Relaxed structures: P-4m2 HgCdTe2(001) [zincblende (100)] on Pnma Ca2Si(100)

4 cells of HgCdTe2(001) on 2 of Ca2Si(100), with [010] along [001]; the film is strained by +4.3% and −2.4% in the plane and −1.4% along its normal. The learned potential PET-MAD placed the film on the substrate, for up to three pairs of terminations. DFT then relaxed up to 6 Å on each side of the interface, with the rest of the substrate held and the rest of the film rigid, and the same atoms of each slab alone.

The strained slab of P-4m2 HgCdTe2(001) [zincblende (100)] alone (16 Cd, 16 Hg and 32 Te atoms), relaxed in r2SCAN+rVV10:
64
Lattice="0 8.9982 0 -9.618 0 0 0 0 36" pbc="T T F"
Hg -3.642 3.378 6.52
Hg -8.45 7.877 6.519
Te -3.641 0.737 6.646
Te -8.451 1.519 6.648
Te -8.45 5.236 6.646
Te -3.642 6.018 6.648
Cd -6.045 1.125 8.239
Cd -1.237 1.125 8.24
Cd -6.046 5.624 8.24
Cd -1.236 5.624 8.239
Te -6.027 3.374 9.947
Te -1.259 3.375 9.947
Te -6.068 7.874 9.947
Te -1.218 7.874 9.947
Hg -8.453 3.377 11.468
Hg -3.644 3.377 11.468
Hg -8.453 7.876 11.468
Hg -3.644 7.876 11.468
Te -8.452 1.127 13.186
Te -3.643 1.127 13.186
Te -8.452 5.626 13.186
Te -3.643 5.626 13.186
Cd -6.048 1.123 14.708
Cd -1.239 1.123 14.708
Cd -6.048 5.622 14.708
Cd -1.239 5.622 14.708
Te -6.049 3.373 16.4
Te -1.24 3.373 16.4
Te -6.049 7.872 16.4
Te -1.24 7.872 16.4
Hg -8.453 3.377 17.93
Hg -3.644 3.377 17.93
Hg -8.453 7.876 17.93
Hg -3.644 7.876 17.93
Te -8.452 1.127 19.647
Te -3.643 1.127 19.647
Te -8.452 5.626 19.647
Te -3.643 5.626 19.647
Cd -6.048 1.123 21.169
Cd -1.239 1.123 21.169
Cd -6.048 5.622 21.169
Cd -1.239 5.622 21.169
Te -6.049 3.373 22.862
Te -1.24 3.373 22.862
Te -6.049 7.872 22.862
Te -1.24 7.872 22.862
Hg -8.453 3.377 24.392
Hg -3.644 3.377 24.392
Hg -8.453 7.876 24.392
Hg -3.644 7.876 24.392
Te -8.451 1.134 26.112
Te -3.641 1.121 26.112
Te -8.45 5.62 26.112
Te -3.642 5.633 26.112
Cd -6.046 1.13 27.632
Cd -1.236 1.128 27.633
Cd -6.045 5.627 27.633
Cd -1.237 5.629 27.632
Te -5.812 3.377 29.393
Te -1.477 3.378 29.39
Te -6.286 7.877 29.39
Te -1.003 7.876 29.393
Hg -8.455 3.369 29.482
Hg -3.646 7.868 29.482
